Relaxed structures: I4/mmm SrGa4(112) on C2/m CuAl(001)

2 cells of SrGa4(112) on 3 of CuAl(001), with [3-1-1] along [1-30]; the film is strained by −1.2% and −4.2% in the plane and +2.3% along its normal. The learned potential PET-MAD placed the film on the substrate, for up to three pairs of terminations. DFT then relaxed up to 6 Å on each side of the interface, with the rest of the substrate held and the rest of the film rigid, and the same atoms of each slab alone.

The interface (45 Al, 45 Cu, 40 Ga and 10 Sr atoms), relaxed in r2SCAN+rVV10:
140
Lattice="6.0933 5.966 0 -6.0933 5.966 0 0 0 43.2" pbc="T T F"
Cu -0.007 0.29 7.084
Cu -2.038 6.256 7.084
Cu 2.024 6.256 7.084
Al -4.069 7.652 7.078
Al -0.007 7.652 7.078
Al 4.055 7.652 7.078
Al -4.068 4.882 7.223
Al -0.006 4.882 7.223
Al 4.056 4.882 7.223
Cu -0.005 2.494 8.229
Cu -2.036 8.46 8.229
Cu 2.026 8.46 8.229
Cu -2.036 4.038 8.275
Cu 2.026 4.038 8.275
Cu -0.005 10.004 8.275
Al 0 0.186 9.571
Al -2.031 6.152 9.571
Al 2.031 6.152 9.571
Al -2.032 2.207 9.816
Al 2.03 2.207 9.816
Al -0.001 8.173 9.816
Al -4.066 4.18 10.061
Al -0.004 4.18 10.061
Al 4.058 4.18 10.061
Cu -0.001 1.933 11.31
Cu -4.064 6.29 11.277
Cu -0.002 6.29 11.277
Cu 4.061 6.29 11.277
Cu -2.033 7.899 11.31
Cu 2.03 7.899 11.31
Al -2.031 2.684 12.617
Al 2.031 2.684 12.617
Cu -4.062 4.128 12.591
Cu 0 4.128 12.591
Cu 4.062 4.128 12.591
Al -2.031 5.571 12.566
Al 2.031 5.571 12.566
Al 0 8.65 12.617
Al 0 11.537 12.566
Cu 0 1.987 13.937
Cu -4.062 6.315 13.869
Cu 0 6.315 13.869
Cu 4.062 6.315 13.869
Cu -2.031 7.953 13.937
Cu 2.031 7.953 13.937
Al -4.062 4.069 15.181
Al 0 4.069 15.181
Al 4.062 4.069 15.181
Al 0 0.113 15.396
Al -2.031 6.079 15.396
Al 2.031 6.079 15.396
Al -2.031 2.123 15.612
Al 2.031 2.123 15.612
Al 0 8.088 15.612
Cu -2.031 4.204 16.856
Cu 2.031 4.204 16.856
Cu -4.062 5.842 16.923
Cu 0 5.842 16.923
Cu 4.062 5.842 16.923
Cu 0 10.17 16.856
Al -0.002 0.606 18.236
Cu -2.034 2.065 18.208
Cu 2.034 2.06 18.228
Al 0.002 3.513 18.157
Al -2.029 6.578 18.201
Al 2.036 6.574 18.209
Cu 0.004 8.048 18.177
Al -2.023 9.493 18.222
Al 2.026 9.496 18.243
Cu -2.036 4.222 19.509
Cu 2.05 4.199 19.496
Cu 0 5.879 19.494
Cu -0.004 10.239 19.517
Cu -4.048 5.889 19.555
Cu 4.06 5.881 19.552
Al 0.031 8.018 20.743
Al 0.024 3.948 20.945
Al 4.007 7.944 20.902
Al -3.999 7.914 20.955
Al 1.969 6.045 21.1
Al 0.017 0.095 21.243
Al -4.05 4.139 21.202
Al 4.05 4.131 21.21
Al -1.968 6.041 21.152
Cu -1.907 3.895 22.396
Cu 1.945 3.855 22.436
Cu -1.841 8.041 22.398
Cu 1.951 8.066 22.414
Cu -0.063 2.134 22.555
Cu -0.012 9.797 22.585
Ga 2.211 5.954 23.743
Ga 4.874 5.95 23.713
Ga -1.719 5.957 23.848
Ga 0.182 4.179 24.169
Ga 0.183 7.756 24.158
Ga 0.516 1.526 24.852
Ga 0.514 10.405 24.89
Sr -2.664 2.759 25.039
Sr -2.673 9.145 25.042
Ga -3.644 5.969 25.383
Ga 0.196 3.044 26.883
Ga 0.198 8.811 26.86
Sr -0.932 5.933 27.347
Ga -4.02 4.517 27.565
Ga 2.119 4.617 27.567
Sr 5.169 5.942 27.583
Ga 2.121 7.245 27.556
Ga -4.012 7.368 27.589
Ga -2.049 2.954 28.168
Ga -2.035 8.918 28.167
Ga -4.464 5.934 29.72
Ga 1.63 5.934 29.72
Sr 0.546 2.954 30.323
Ga -2.502 4.389 30.321
Ga 3.591 4.389 30.321
Ga -2.507 7.479 30.325
Ga 3.586 7.479 30.325
Sr 0.546 8.92 30.323
Ga -0.549 5.934 30.922
Ga 5.544 5.934 30.922
Ga -2.852 2.954 32.5
Ga -2.852 8.92 32.5
Sr -4.006 5.938 32.972
Sr 2.087 5.938 32.972
Ga -0.952 1.35 33.147
Ga -0.952 7.316 33.147
Ga -0.953 4.559 33.151
Ga -0.953 10.524 33.151
Ga 0.987 2.953 33.577
Ga 0.987 8.919 33.577
Ga -1.45 5.945 35.471
Ga 4.643 5.945 35.471
Ga 0.425 1.672 35.841
Ga 0.422 4.244 35.833
Ga 0.425 7.638 35.841
Ga 0.422 10.21 35.833
Sr -2.645 2.962 35.891
Sr -2.645 8.928 35.891
Ga -3.891 5.94 36.252
Ga 2.203 5.94 36.252

The strained slab of I4/mmm SrGa4(112) alone (40 Ga and 10 Sr atoms), relaxed in r2SCAN+rVV10:
50
Lattice="6.0933 5.966 0 -6.0933 5.966 0 0 0 25.6" pbc="T T F"
Ga -1.116 5.947 6.83
Ga 4.977 5.946 6.832
Ga 0.643 1.702 7.222
Sr -2.385 2.964 7.236
Ga 0.643 4.225 7.222
Ga 0.643 7.668 7.222
Sr -2.386 8.929 7.237
Ga 0.643 10.191 7.223
Ga -3.576 5.947 7.633
Ga 2.516 5.947 7.633
Ga 0.114 2.964 9.512
Ga 0.114 8.93 9.513
Ga -4.04 4.566 9.937
Ga 2.054 4.566 9.937
Ga -4.04 7.329 9.935
Ga 2.054 7.328 9.935
Sr -1.009 5.947 10.121
Sr 5.085 5.947 10.122
Ga -2.157 2.963 10.616
Ga -2.157 8.929 10.616
Ga -4.444 5.949 12.194
Ga 1.649 5.949 12.194
Sr 0.565 2.969 12.797
Ga -2.483 4.403 12.795
Ga 3.611 4.403 12.795
Ga -2.488 7.494 12.8
Ga 3.605 7.494 12.8
Sr 0.565 8.935 12.797
Ga -0.53 5.949 13.396
Ga 5.563 5.949 13.396
Ga -2.832 2.969 14.974
Ga -2.832 8.935 14.974
Sr -3.987 5.953 15.446
Sr 2.106 5.953 15.446
Ga -0.933 1.364 15.621
Ga -0.934 4.573 15.625
Ga -0.933 7.33 15.621
Ga -0.934 10.539 15.625
Ga 1.007 2.967 16.051
Ga 1.007 8.934 16.051
Ga -1.431 5.96 17.945
Ga 4.662 5.96 17.945
Ga 0.444 1.687 18.315
Ga 0.441 4.258 18.307
Ga 0.444 7.653 18.315
Ga 0.441 10.225 18.307
Sr -2.626 2.977 18.365
Sr -2.626 8.943 18.365
Ga -3.871 5.955 18.726
Ga 2.222 5.955 18.726

The interface (45 Al, 45 Cu, 40 Ga and 10 Sr atoms), relaxed in r2SCAN+rVV10:
140
Lattice="6.0933 5.966 0 -6.0933 5.966 0 0 0 43.2" pbc="T T F"
Al -0.003 0.045 7.197
Al -2.037 2.29 7.206
Al 2.025 2.29 7.206
Al -2.034 6.011 7.197
Al 2.028 6.011 7.197
Al -0.006 8.256 7.206
Al -4.069 4.137 7.561
Al -0.007 4.137 7.561
Al 4.056 4.137 7.561
Cu -0.003 1.963 8.797
Cu -4.064 6.32 8.761
Cu -0.002 6.32 8.761
Cu 4.061 6.32 8.761
Cu -2.034 7.929 8.797
Cu 2.028 7.929 8.797
Al -2.033 2.708 10.107
Al 2.029 2.708 10.107
Cu -4.066 4.15 10.138
Cu -0.004 4.15 10.138
Cu 4.058 4.15 10.138
Al -2.033 5.584 10.072
Al 2.029 5.584 10.072
Al -0.002 8.674 10.107
Al -0.002 11.55 10.072
Cu -0.002 1.979 11.421
Cu -4.064 6.332 11.397
Cu -0.002 6.332 11.397
Cu 4.06 6.332 11.397
Cu -2.033 7.945 11.421
Cu 2.029 7.945 11.421
Al -4.062 4.069 12.668
Al 0 4.069 12.668
Al 4.062 4.069 12.668
Al 0 0.113 12.883
Al -2.031 6.079 12.883
Al 2.031 6.079 12.883
Al -2.031 2.123 13.099
Al 2.031 2.123 13.099
Al 0 8.088 13.099
Cu -2.031 4.204 14.343
Cu 2.031 4.204 14.343
Cu 0 10.17 14.343
Cu -4.062 5.842 14.41
Cu 0 5.842 14.41
Cu 4.062 5.842 14.41
Al 0 0.62 15.714
Cu -2.031 2.064 15.688
Cu 2.031 2.064 15.688
Al 0 3.508 15.662
Al -2.031 6.586 15.714
Al 2.031 6.586 15.714
Cu 0 8.03 15.688
Al -2.031 9.474 15.662
Al 2.031 9.474 15.662
Cu -2.031 4.252 16.966
Cu 2.031 4.252 16.966
Cu -4.062 5.889 17.034
Cu 0 5.889 17.034
Cu 4.062 5.889 17.034
Cu 0 10.218 16.966
Al -2.026 2.007 18.282
Al 2.033 2.023 18.291
Al -0.009 7.952 18.285
Al -4.046 4.003 18.502
Al 4.029 4.017 18.509
Al 0.014 4.054 18.538
Al 0.004 0.059 18.661
Al -2.048 6.011 18.753
Al 2.045 6.009 18.779
Cu 0.001 2.121 19.9
Cu -0.001 9.764 19.916
Cu -2.013 3.778 20.02
Cu -2.01 8.103 19.984
Cu 1.982 3.754 20.127
Cu 1.978 8.119 20.055
Cu -0.012 11.912 21.186
Al -4.012 4.546 21.345
Al 4.031 4.52 21.289
Cu -2.001 5.948 21.339
Al -4.017 7.348 21.296
Al 4.032 7.389 21.254
Cu 2.019 5.954 21.378
Al -0.018 4.531 21.509
Al -0.023 7.381 21.482
Cu 0.026 2.128 22.331
Cu 0.021 9.775 22.353
Cu -2.036 3.614 22.581
Cu -2.05 8.269 22.556
Cu 2.037 3.723 22.714
Cu 2.036 8.187 22.668
Ga -4.655 4.643 24.242
Ga -4.638 7.187 24.166
Sr 4.415 5.923 24.339
Ga -0.385 3.056 24.413
Ga -0.39 8.758 24.393
Sr -1.681 5.917 24.733
Ga 1.416 4.663 24.927
Ga 1.425 7.154 24.872
Ga -2.846 2.97 25.044
Ga -2.844 8.858 25.039
Ga -5.237 5.927 26.738
Ga 0.873 5.929 27.091
Ga -3.351 4.322 27.348
Ga 2.818 4.294 27.363
Ga -3.347 7.52 27.352
Ga 2.82 7.543 27.365
Sr -0.269 2.925 27.534
Sr -0.267 8.917 27.517
Ga -1.46 5.919 28.047
Ga 4.7 5.916 27.964
Ga 2.368 2.938 29.621
Ga 2.368 8.903 29.621
Ga -1.769 4.482 30.226
Ga 4.324 4.482 30.226
Sr -4.809 5.923 30.224
Sr 1.284 5.923 30.224
Ga -1.764 7.358 30.221
Ga 4.33 7.358 30.221
Ga 0.189 2.938 30.822
Ga 0.189 8.904 30.822
Ga -2.113 5.923 32.4
Ga 3.98 5.923 32.4
Sr 2.825 2.941 32.873
Sr 2.825 8.907 32.873
Ga -0.214 4.319 33.048
Ga -0.214 10.285 33.048
Ga -0.215 1.562 33.052
Ga -0.215 7.527 33.052
Ga -4.367 5.922 33.478
Ga 1.726 5.922 33.478
Ga -0.712 2.948 35.372
Ga -0.712 8.914 35.372
Ga 1.16 1.247 35.733
Ga 1.163 4.642 35.742
Ga 1.16 7.213 35.733
Ga 1.163 10.607 35.742
Sr -1.907 5.931 35.792
Sr 4.187 5.931 35.792
Ga 2.941 2.943 36.152
Ga 2.941 8.909 36.152

The interface (45 Al, 45 Cu, 40 Ga and 10 Sr atoms), relaxed in r2SCAN+rVV10:
140
Lattice="6.0933 5.966 0 -6.0933 5.966 0 0 0 43.2" pbc="T T F"
Cu -0.001 2.421 7.009
Cu -2.032 8.387 7.009
Cu 2.03 8.387 7.009
Cu -2.035 4.031 7.057
Cu 2.027 4.031 7.057
Cu -0.004 9.997 7.057
Al -0.003 0.181 8.135
Al -2.034 6.147 8.135
Al 2.028 6.147 8.135
Al -2.033 2.011 8.208
Al 2.029 2.011 8.208
Al -0.002 7.977 8.208
Al -4.068 4.26 8.545
Al -0.006 4.26 8.545
Al 4.056 4.26 8.545
Cu -0.002 1.959 9.873
Cu -4.064 6.312 9.875
Cu -0.002 6.312 9.875
Cu 4.061 6.312 9.875
Cu -2.034 7.925 9.873
Cu 2.029 7.925 9.873
Al -2.032 2.704 11.149
Al 2.03 2.704 11.149
Cu -4.065 4.131 11.138
Cu -0.003 4.131 11.138
Cu 4.059 4.131 11.138
Al -2.031 5.558 11.096
Al 2.031 5.558 11.096
Al -0.001 8.67 11.149
Al 0 11.524 11.096
Cu -4.062 6.315 12.403
Cu 0 6.315 12.403
Cu 4.062 6.315 12.403
Cu 0 1.987 12.47
Cu -2.031 7.953 12.47
Cu 2.031 7.953 12.47
Al -4.062 4.069 13.714
Al 0 4.069 13.714
Al 4.062 4.069 13.714
Al 0 0.113 13.93
Al -2.031 6.079 13.93
Al 2.031 6.079 13.93
Al -2.031 2.123 14.146
Al 2.031 2.123 14.146
Al 0 8.088 14.146
Cu -2.031 4.204 15.389
Cu 2.031 4.204 15.389
Cu 0 10.17 15.389
Cu -4.062 5.842 15.457
Cu 0 5.842 15.457
Cu 4.062 5.842 15.457
Cu -2.031 2.064 16.735
Cu 2.031 2.064 16.735
Al 0 3.508 16.709
Cu 0 8.03 16.735
Al -2.031 9.474 16.709
Al 2.031 9.474 16.709
Al 0 0.62 16.761
Al -2.031 6.586 16.761
Al 2.031 6.586 16.761
Cu 2.034 4.226 18.004
Cu -2.026 4.269 18.028
Cu 0.005 10.234 18.044
Cu -4.052 5.881 18.091
Cu -0.01 5.882 18.067
Cu 4.073 5.886 18.083
Al -1.998 2.026 19.319
Al -4.06 7.942 19.327
Al -0.011 7.979 19.308
Al 4.064 3.991 19.545
Al -4.043 4.011 19.554
Al 0.004 4.012 19.555
Al 2.035 6.047 19.64
Al -0.009 0.026 19.872
Al -2.023 5.981 19.901
Cu 2.029 3.718 21.012
Cu 2.03 8.117 20.98
Cu -0.009 2.134 21.08
Cu -1.979 3.752 21.148
Cu -1.973 8.098 21.077
Cu -0.006 9.717 21.123
Cu 2.035 5.921 22.029
Al -4.068 4.438 22.321
Al 4.003 4.5 22.308
Al -4.065 7.447 22.294
Al 4.009 7.354 22.271
Al 0.117 4.463 22.394
Al 0.109 7.388 22.351
Cu -1.969 5.951 22.484
Cu -0.004 11.905 22.542
Ga -2.868 3.022 24.239
Ga -2.848 8.782 24.247
Ga -0.828 1.313 24.67
Ga -0.804 10.511 24.655
Ga -0.984 4.597 24.8
Ga -0.973 7.205 24.805
Sr 2.136 5.902 25.001
Sr -3.969 5.91 25.198
Ga 0.968 2.96 25.377
Ga 0.965 8.842 25.367
Ga 4.807 5.906 26.977
Ga -1.247 5.902 27.132
Sr -2.411 2.92 27.616
Sr -2.409 8.879 27.625
Ga 0.612 1.526 27.66
Ga 0.644 4.298 27.657
Ga 0.646 7.503 27.66
Ga 0.617 10.275 27.662
Ga 2.581 5.898 28.235
Ga -3.516 5.897 28.311
Ga 0.206 2.914 29.831
Ga 0.206 8.88 29.831
Ga -3.931 4.459 30.436
Ga 2.162 4.459 30.436
Sr -0.878 5.9 30.434
Sr 5.215 5.9 30.434
Ga -3.926 7.334 30.432
Ga 2.167 7.334 30.432
Ga -1.973 2.914 31.033
Ga -1.973 8.88 31.033
Ga -4.275 5.9 32.611
Ga 1.818 5.9 32.611
Sr 0.663 2.918 33.083
Sr 0.663 8.884 33.083
Ga -2.376 4.295 33.258
Ga 3.717 4.295 33.258
Ga -2.377 7.504 33.262
Ga 3.716 7.504 33.262
Ga -0.436 5.899 33.688
Ga 5.657 5.899 33.688
Ga -2.874 2.925 35.582
Ga -2.874 8.891 35.582
Ga -1.002 1.224 35.944
Ga -1.002 7.189 35.944
Ga -0.999 4.618 35.952
Sr -4.069 5.908 36.002
Sr 2.025 5.908 36.002
Ga -0.999 10.584 35.952
Ga 0.779 2.92 36.363
Ga 0.779 8.886 36.363
